Relaxed surfaces of Ge3N4 (P31c)

Miller indices refer to the conventional cell with roughly a = 8.2 Å, c = 5.9 Å. A slab's termination, or an adsorbate's site, needn't be the most stable one. Unless it was free, the lattice is the bulk crystal's, which may come from another functional.

A (10-10) slab (24 Ge and 32 N atoms), relaxed in r2SCAN+rVV10 with the first 20 atoms held:
56
Lattice="5.9289 0 0 0 8.1989 0 0 0 27.5196" pbc="T T F"
Ge 2.966 6.777 11.19
Ge 2.966 1.666 11.613
N 4.316 2.875 11.903
N 1.352 2.324 12.221
N 3.336 0 12.293
N 2.704 5.419 12.406
N 5.669 5.391 12.39
Ge 4.168 4.435 12.86
Ge 1.204 5.49 13.469
Ge 1.204 2.373 14.05
Ge 2.966 7.955 14.075
N 1.352 7.099 14.342
N 2.704 1.488 14.644
N 5.669 1.488 14.675
N 1.197 4.099 14.659
N 4.161 4.099 14.659
N 4.316 7.099 14.977
Ge 0.002 7.955 15.243
Ge 4.168 2.373 15.268
Ge 4.168 5.49 15.85
N 1.254 2.9 7.269
N 2.808 5.543 7.43
N 1.275 0.037 7.534
Ge 2.736 3.723 7.529
N 5.689 5.558 7.523
Ge 1.28 6.482 7.488
N 4.177 8.184 7.479
N 4.279 2.964 7.91
Ge 5.902 3.798 8.119
Ge 4.227 6.524 8.136
Ge 4.2 1.286 8.716
Ge 1.229 0.403 9.322
N 2.731 1.317 9.83
N 5.667 1.298 9.843
N 0.356 4.1 9.915
N 4.295 6.345 9.989
N 1.366 6.952 10.258
Ge 5.925 5.76 10.612
Ge 5.926 2.679 11.024
Ge 1.258 4.438 16.441
N 2.706 5.448 16.936
N 5.698 5.387 16.895
N 0.336 0.008 17.008
N 4.32 2.331 17.144
N 1.426 2.874 17.382
Ge 0.068 1.716 17.648
Ge 0.089 6.727 18.075
Ge 2.976 2.832 18.422
Ge 2.958 5.697 18.798
N 4.407 6.865 19.028
N 1.464 6.725 19.284
Ge 4.26 0.364 19.431
N 2.757 1.244 19.457
N 5.828 1.216 19.473
N 3.253 4.14 19.573
Ge 1.361 0.22 20.156

A (10-10) slab (24 Ge and 32 N atoms), relaxed in r2SCAN+rVV10:
56
Lattice="5.9289 0 0 0 8.1989 0 0 0 28.101" pbc="T T F"
N 4.957 5.613 6.693
N 4.404 2.662 6.867
N 3.034 8.129 7.372
Ge 5.214 4.043 7.523
Ge 3.971 6.62 7.695
Ge 4.176 1.362 8.052
Ge 1.6 0.32 8.727
N 5.853 1.138 9.037
N 0.246 4.109 9.124
N 2.81 1.58 9.305
N 4.397 6.449 9.469
N 1.525 6.913 9.66
Ge 0.108 5.769 9.965
Ge 0.126 2.601 10.249
Ge 3.077 6.779 10.672
Ge 3.079 1.737 11.07
N 4.508 2.849 11.293
N 1.426 2.394 11.576
N 3.392 0.038 11.718
N 2.85 5.402 11.842
N 5.826 5.394 11.756
Ge 4.343 4.414 12.233
Ge 1.332 5.485 12.875
Ge 1.239 2.398 13.41
Ge 3.037 7.98 13.496
N 1.434 7.108 13.735
N 2.752 1.52 14.024
N 4.274 4.103 14.036
N 5.716 1.52 14.077
N 1.309 4.103 14.065
N 4.398 7.108 14.366
Ge 0.073 7.98 14.604
Ge 4.204 2.398 14.691
Ge 4.297 5.485 15.226
Ge 1.379 4.414 15.868
N 2.862 5.394 16.345
N 5.815 5.402 16.258
N 0.427 0.038 16.383
N 4.39 2.394 16.525
N 1.543 2.849 16.808
Ge 0.115 1.737 17.031
Ge 0.112 6.779 17.429
Ge 3.09 2.601 17.852
Ge 3.072 5.769 18.136
N 4.489 6.913 18.441
N 1.433 6.449 18.632
N 5.775 1.58 18.796
N 3.21 4.109 18.977
N 2.889 1.138 19.064
Ge 4.564 0.32 19.374
Ge 1.212 1.362 20.049
Ge 1.007 6.62 20.406
Ge 2.249 4.043 20.578
N 0.07 8.129 20.729
N 1.439 2.662 21.234
N 1.993 5.613 21.408

A (11-20) slab (36 Ge and 48 N atoms), relaxed in r2SCAN+rVV10 with the first 36 atoms held:
84
Lattice="5.9289 0 0 0 14.201 0 0 0 26.1984" pbc="T T F"
Ge 4.168 5.301 10.714
Ge 1.204 8.9 10.714
N 0.372 2.367 11.049
N 1.197 7.1 11.049
N 4.161 7.1 11.049
N 3.336 11.834 11.049
Ge 0.002 0.584 11.294
Ge 2.966 13.617 11.294
N 4.316 0.318 12.149
N 1.352 13.883 12.149
N 4.316 4.344 12.274
N 1.352 9.857 12.274
Ge 0.002 3.47 12.471
Ge 2.966 10.731 12.471
N 1.352 4.662 12.825
Ge 1.204 6.492 12.776
Ge 4.168 7.709 12.776
N 4.316 9.539 12.825
Ge 2.966 4.054 13.483
Ge 0.002 10.147 13.483
N 2.704 7.085 13.661
N 5.669 7.116 13.661
Ge 4.168 1.19 13.758
N 5.669 2.254 13.83
N 2.704 11.947 13.83
Ge 1.204 13.011 13.758
N 2.704 2.269 13.857
N 5.669 11.932 13.857
Ge 1.204 1.799 14.813
Ge 4.168 12.402 14.813
N 1.197 0 15.149
N 4.161 0 15.149
N 3.336 4.734 15.149
N 0.372 9.467 15.149
Ge 2.966 6.516 15.393
Ge 0.002 7.685 15.393
N 3.45 4.653 6.775
N 0.485 9.548 6.775
Ge 3.2 6.152 7.646
Ge 0.235 8.049 7.646
Ge 2.871 3.565 8.086
N 1.452 6.785 8.076
N 4.417 7.416 8.076
Ge 5.835 10.636 8.086
N 1.411 2.551 8.157
N 4.375 11.65 8.157
N 4.345 2.462 8.672
N 1.38 11.739 8.672
Ge 4.073 0.757 8.879
Ge 1.108 13.444 8.879
Ge 0.151 3.037 9.297
Ge 3.115 11.164 9.297
N 2.813 4.998 9.518
N 5.778 9.203 9.518
N 2.601 0.04 9.578
N 5.566 14.161 9.578
Ge 1.195 5.905 9.666
Ge 4.159 8.296 9.666
N 5.711 4.792 9.818
N 2.746 9.409 9.818
N 1.274 6.625 16.216
N 4.238 7.576 16.216
N 1.353 2.745 16.346
N 4.318 11.456 16.346
Ge 2.932 3.623 16.562
Ge 5.897 10.578 16.562
Ge 4.19 0.473 16.953
N 4.154 2.341 16.978
N 1.19 11.86 16.978
Ge 1.225 13.728 16.953
Ge 5.899 2.596 17.501
Ge 2.934 11.605 17.501
N 5.885 0.62 17.745
N 2.921 13.581 17.745
N 2.826 4.819 17.978
Ge 1.255 6 18.008
Ge 4.22 8.201 18.008
N 5.791 9.382 17.978
N 0.033 4.307 18.281
N 2.998 9.893 18.281
Ge 4.469 5.282 18.513
Ge 1.504 8.919 18.513
N 5.272 6.828 18.817
N 2.307 7.373 18.817

A (0001) slab (24 Ge and 32 N atoms), relaxed in r2SCAN+rVV10 with the first 28 atoms held:
56
Lattice="8.1989 0 0 -4.0995 7.1005 0 0 0 24.4053" pbc="T T F"
N 2.611 0.016 9.914
N 6.88 2.254 9.914
N 2.807 4.831 9.914
Ge 4.344 0.584 10.176
Ge 2.433 3.047 10.176
Ge 5.521 3.47 10.176
N 4.099 2.367 10.546
N 0 0 11.371
Ge -0.336 1.799 11.378
Ge 2.709 5.91 11.378
Ge -2.373 6.492 11.378
N 1.225 2.757 11.526
N -2.324 4.662 11.526
N 1.1 6.783 11.526
N -1.292 2.269 12.879
N 2.78 4.847 12.879
N -1.488 7.085 12.879
Ge 1.422 3.631 13.141
Ge -1.666 4.054 13.141
Ge 0.244 6.516 13.141
N 0 4.734 13.511
N 0 0 14.336
Ge 1.726 0.609 14.343
Ge 6.808 1.19 14.343
Ge 3.764 5.301 14.343
N 5.199 0.318 14.491
N 1.775 2.439 14.491
N 5.324 4.344 14.491
N -1.263 2.211 6.883
N 2.816 4.901 6.883
N -1.553 7.089 6.883
N 0 4.734 7.189
Ge -1.567 3.833 7.402
Ge 1.564 3.826 7.402
Ge 0.004 6.541 7.402
Ge 1.715 0.61 8.349
Ge 6.813 1.18 8.349
Ge 3.77 5.311 8.349
N 0 0 8.386
N 5.236 0.212 8.591
N 1.665 2.46 8.591
N 5.397 4.428 8.591
N -1.282 2.23 15.872
N 2.81 4.875 15.872
N -1.527 7.096 15.872
Ge 4.327 0.567 16.154
Ge 2.427 3.07 16.154
Ge 5.545 3.463 16.154
N 4.099 2.367 16.367
Ge 0.009 1.813 17.063
Ge -2.534 6.186 17.063
Ge 2.525 6.202 17.063
N 0 0 17.456
N 1.39 2.696 17.571
N -2.46 4.549 17.571
N 1.07 6.957 17.571

A (10-12) slab (48 Ge and 64 N atoms), relaxed in r2SCAN+rVV10 with the first 46 atoms held:
112
Lattice="8.1989 0 0 0 15.3889 0 0 0 24.853" pbc="T T F"
N 6.88 13.209 10.548
Ge 6.808 1.562 10.572
N 2.807 5.5 10.554
Ge 1.726 1.026 10.796
N 0 0.461 11.024
N 5.199 0.814 11.045
N 4.099 8.156 11.024
Ge 2.433 12.578 11.095
N 4.099 13.348 11.174
Ge 5.521 4.345 11.32
Ge 5.826 7.596 11.265
N 1.1 7.922 11.29
Ge 5.521 12.188 11.258
N 6.88 3.121 11.547
Ge 2.433 3.954 11.483
Ge 2.709 7.06 11.489
N 2.807 10.83 11.541
Ge 7.863 14.192 11.724
N 4.099 3.469 12.086
N 5.875 5.965 12.107
N 1.225 13.366 12.229
N 2.611 1.056 12.409
Ge 4.344 1.682 12.432
N 6.711 8.722 12.421
N 1.225 4.207 12.841
Ge 0.244 8.298 12.882
N 5.875 11.608 12.963
Ge 7.863 3.266 13.073
N 2.78 6.657 13.283
Ge 2.709 10.399 13.307
N 6.907 14.337 13.289
Ge 5.826 9.862 13.531
N 0 1.603 13.76
Ge 6.533 6.026 13.831
N 4.099 9.298 13.76
N 1.1 9.651 13.78
N 0 6.796 13.91
Ge 1.726 1.044 14.001
N 5.199 1.37 14.025
Ge 1.422 5.635 13.994
Ge 1.422 13.181 14.056
Ge 6.808 0.507 14.225
Ge 6.533 12.791 14.219
N 6.907 4.278 14.277
N 2.78 11.958 14.283
Ge 3.764 7.64 14.459
N 6.954 5.772 7.366
N 1.264 1.761 7.462
N 5.825 9.064 7.469
N 2.333 4.659 7.735
Ge 7.929 1.08 7.897
Ge 0.629 5.704 7.943
Ge 5.988 7.36 8.008
N 7.372 11.824 7.999
N 4.142 6.904 8.126
N 8.137 14.642 8.094
Ge 2.847 8.147 8.176
N 1.191 7.4 8.337
N 5.226 14.363 8.449
Ge 1.479 3.201 8.527
Ge 6.647 4.156 8.494
Ge 6.414 10.291 8.626
N 6.684 2.088 8.739
Ge 6.741 13.454 8.679
Ge 1.58 14.246 8.703
N 2.638 9.81 8.776
Ge 0.789 11.138 8.779
Ge 3.608 5.313 8.896
N 0.125 4.369 9.087
N 1.746 12.57 9.351
N 5.161 4.481 9.472
N 8.019 9.882 9.557
N 6.761 7.358 9.732
Ge 0.206 8.143 9.742
N 2.641 15.25 9.7
N 5.277 10.793 10.031
Ge 4.464 14.785 10.035
N 1.999 2.701 10.214
Ge 3.738 9.866 10.293
N 8.197 12.294 14.788
N 1.764 14.796 14.87
N 5.342 6.84 14.985
N 2.568 2.274 15.109
N 6.668 9.951 15.168
Ge 0.242 10.523 15.219
Ge 4.305 1.847 15.554
N 5.368 12.954 15.555
N 1.76 5.047 15.676
Ge 3.734 12.118 15.87
N 6.698 0.084 16.061
Ge 6.857 3.965 16.11
N 2.751 7.763 16.052
Ge 1.684 3.293 16.379
N 5.217 3.136 16.5
Ge 5.076 14.446 16.525
N 8.145 2.716 16.568
Ge 5.656 9.534 16.599
N 4.066 10.436 16.614
N 3.977 0.455 16.659
Ge 2.53 9.455 16.655
Ge 2.349 14.864 16.697
N 1.101 10.405 16.791
Ge 8.04 0.938 16.918
Ge 2.605 6.095 16.875
Ge 5.825 6.691 16.859
N 7.016 5.407 17.128
N 3.383 13.394 17.116
Ge 4.209 4.063 17.642
N 4.255 5.871 17.61
N 5.824 8.265 17.729
N 1.188 0.288 17.774
N 2.496 3.787 17.923

A (0001) slab (36 Ge and 48 N atoms), relaxed in r2SCAN+rVV10 with the first 41 atoms held:
84
Lattice="8.1989 0 0 -4.0995 7.1005 0 0 0 30.3342" pbc="T T F"
N 0 0 11.371
Ge -0.336 1.799 11.378
Ge 2.709 5.91 11.378
Ge -2.373 6.492 11.378
N 1.225 2.757 11.526
N -2.324 4.662 11.526
N 1.1 6.783 11.526
N -1.292 2.269 12.879
N 2.78 4.847 12.879
N -1.488 7.085 12.879
Ge 1.422 3.631 13.141
Ge -1.666 4.054 13.141
Ge 0.244 6.516 13.141
N 0 4.734 13.511
N 0 0 14.336
Ge 1.726 0.609 14.343
Ge 6.808 1.19 14.343
Ge 3.764 5.301 14.343
N 5.199 0.318 14.491
N 1.775 2.439 14.491
N 5.324 4.344 14.491
N 2.611 0.016 15.843
N 6.88 2.254 15.843
N 2.807 4.831 15.843
Ge 4.344 0.584 16.105
Ge 2.433 3.047 16.105
Ge 5.521 3.47 16.105
N 4.099 2.367 16.475
N 0 0 17.3
Ge -0.336 1.799 17.307
Ge 2.709 5.91 17.307
Ge -2.373 6.492 17.307
N 1.225 2.757 17.455
N -2.324 4.662 17.455
N 1.1 6.783 17.455
N -1.292 2.269 18.808
N 2.78 4.847 18.808
N -1.488 7.085 18.808
Ge 1.422 3.631 19.07
Ge -1.666 4.054 19.07
Ge 0.244 6.516 19.07
N 2.537 0.005 6.883
N 6.926 2.194 6.883
N 2.835 4.901 6.883
N 0 4.734 7.17
Ge -1.557 3.817 7.407
Ge 1.573 3.844 7.407
Ge -0.016 6.54 7.407
Ge 1.703 0.637 8.344
Ge 6.796 1.157 8.344
Ge 3.799 5.307 8.344
N 0 0 8.383
N 5.224 0.188 8.602
N 1.651 2.483 8.602
N 5.424 4.43 8.602
N 2.588 0.055 9.914
N 6.857 2.214 9.914
N 2.853 4.831 9.914
Ge 4.331 0.582 10.19
Ge 2.438 3.059 10.19
Ge 5.53 3.46 10.19
N 4.099 2.367 10.507
N 0 4.734 19.428
N 0 0 20.307
Ge 1.729 0.655 20.254
Ge 6.767 1.17 20.254
Ge 3.802 5.275 20.254
N 5.165 0.311 20.426
N 1.786 2.472 20.426
N 5.347 4.318 20.426
N 2.559 0.015 21.791
N 6.907 2.208 21.791
N 2.833 4.877 21.791
Ge 4.311 0.565 22.097
Ge 2.433 3.085 22.097
Ge 5.554 3.451 22.097
N 4.099 2.367 22.313
Ge 0.011 1.804 22.974
Ge -2.542 6.189 22.974
Ge 2.531 6.208 22.974
N 0 0 23.397
N 1.373 2.711 23.493
N -2.439 4.556 23.493
N 1.065 6.934 23.493

A (10-12) slab (72 Ge and 96 N atoms), relaxed in r2SCAN+rVV10 with the first 62 atoms held:
168
Lattice="8.1989 0 0 0 15.3889 0 0 0 30.3242" pbc="T T F"
N 4.099 3.469 12.086
N 5.875 5.965 12.107
N 1.225 13.366 12.229
N 2.611 1.056 12.409
Ge 4.344 1.682 12.432
N 6.711 8.722 12.421
N 1.225 4.207 12.841
Ge 0.244 8.298 12.882
N 5.875 11.608 12.963
Ge 7.863 3.266 13.073
N 2.78 6.657 13.283
Ge 2.709 10.399 13.307
N 6.907 14.337 13.289
Ge 5.826 9.862 13.531
N 0 1.603 13.76
Ge 6.533 6.026 13.831
N 4.099 9.298 13.76
N 1.1 9.651 13.78
N 0 6.796 13.91
Ge 1.726 1.044 14.001
N 5.199 1.37 14.025
Ge 1.422 5.635 13.994
Ge 1.422 13.181 14.056
Ge 6.808 0.507 14.225
Ge 6.533 12.791 14.219
N 6.907 4.278 14.277
N 2.78 11.958 14.283
Ge 3.764 7.64 14.459
N 0 12.306 14.822
N 1.775 14.801 14.842
N 5.324 6.813 14.965
N 6.711 9.893 15.145
N 2.611 2.17 15.157
Ge 0.244 10.518 15.167
Ge 4.344 1.746 15.617
N 5.324 13.044 15.576
N 1.775 5.056 15.699
Ge 3.764 12.103 15.808
N 6.88 0.104 16.019
Ge 6.808 3.846 16.043
N 2.807 7.784 16.025
Ge 1.726 3.31 16.267
N 0 2.745 16.495
N 5.199 3.098 16.516
N 4.099 10.44 16.495
N 4.099 0.243 16.646
Ge 2.433 14.862 16.566
Ge 5.826 9.88 16.736
Ge 5.521 14.472 16.729
Ge 5.521 6.629 16.791
N 1.1 10.206 16.761
N 6.88 5.406 17.018
Ge 2.433 6.239 16.954
Ge 2.709 9.344 16.96
N 2.807 13.115 17.012
Ge 7.863 1.088 17.195
N 4.099 5.754 17.558
N 5.875 8.249 17.578
N 1.225 0.261 17.7
N 2.611 3.341 17.88
Ge 4.344 3.966 17.903
N 6.711 11.006 17.892
N 6.974 5.785 7.366
N 1.274 1.774 7.486
N 5.886 9.073 7.469
N 2.329 4.685 7.746
Ge 7.949 1.073 7.916
Ge 0.64 5.721 7.969
Ge 6.015 7.372 8.009
N 7.465 11.806 8.004
N 4.158 6.925 8.103
N 8.186 14.627 8.056
Ge 2.861 8.167 8.202
N 1.213 7.414 8.378
Ge 1.486 3.217 8.538
Ge 6.654 4.175 8.486
N 5.312 14.356 8.457
Ge 6.486 10.291 8.626
N 6.657 2.117 8.675
Ge 6.821 13.433 8.68
Ge 1.601 14.238 8.735
N 2.644 9.858 8.754
Ge 0.878 11.12 8.838
Ge 3.611 5.342 8.893
N 0.126 4.379 9.106
N 1.816 12.582 9.401
N 5.159 4.498 9.464
N 8.054 9.889 9.614
N 6.787 7.352 9.739
N 2.686 15.259 9.691
Ge 0.229 8.148 9.788
N 5.302 10.811 10
Ge 4.498 14.779 10.007
N 2.052 2.723 10.208
Ge 3.74 9.933 10.278
Ge 6.733 1.627 10.501
N 2.83 5.533 10.571
N 7.009 13.14 10.552
Ge 1.785 1.045 10.793
N 0.007 0.489 10.875
N 4.088 8.197 10.906
N 5.196 0.8 11.027
Ge 5.823 7.598 11.248
Ge 5.605 12.173 11.22
Ge 2.532 12.643 11.161
N 4.19 13.37 11.192
Ge 5.475 4.36 11.317
N 1.139 7.91 11.335
N 6.855 3.138 11.541
Ge 2.448 3.976 11.482
Ge 2.745 7.078 11.505
N 2.788 10.862 11.542
Ge 7.863 14.224 11.707
N 1.201 6.493 18.283
Ge 0.244 10.594 18.347
N 5.91 13.883 18.403
Ge 7.85 5.535 18.566
N 6.898 1.232 18.753
N 2.793 8.938 18.754
Ge 2.701 12.684 18.792
Ge 5.823 12.157 18.981
N 8.184 3.862 19.276
Ge 6.53 8.286 19.311
N 4.098 11.579 19.291
N 1.088 11.936 19.252
Ge 1.395 7.934 19.411
N 8.186 9.088 19.357
Ge 1.485 0.077 19.533
Ge 1.734 3.312 19.495
N 5.176 3.661 19.495
Ge 6.619 15.041 19.648
Ge 6.766 2.773 19.709
N 6.92 6.544 19.782
N 2.84 14.236 19.794
Ge 3.816 9.87 19.943
N 0.06 14.57 20.258
N 1.82 1.681 20.352
N 5.373 9.088 20.479
N 2.569 4.553 20.596
N 6.676 12.256 20.623
Ge 0.259 12.794 20.703
Ge 4.3 4.127 21.043
N 5.436 15.219 20.999
N 1.749 7.341 21.097
Ge 3.813 14.377 21.356
N 6.717 2.358 21.538
N 2.781 10.017 21.527
Ge 6.867 6.232 21.615
Ge 1.674 5.608 21.82
Ge 5.117 1.315 21.985
N 5.217 5.412 21.989
N 4.015 2.721 22.134
N 8.159 4.988 22.063
Ge 2.562 11.713 22.112
Ge 5.687 11.801 22.059
N 4.1 12.701 22.121
Ge 2.399 1.74 22.181
Ge 2.612 8.33 22.34
N 1.128 12.654 22.264
Ge 8.077 3.202 22.376
Ge 5.864 8.963 22.361
N 3.456 0.276 22.591
N 7.037 7.665 22.638
Ge 4.238 6.372 23.129
N 4.277 8.175 23.081
N 1.213 2.54 23.241
N 5.922 10.549 23.195
N 2.491 6.189 23.343
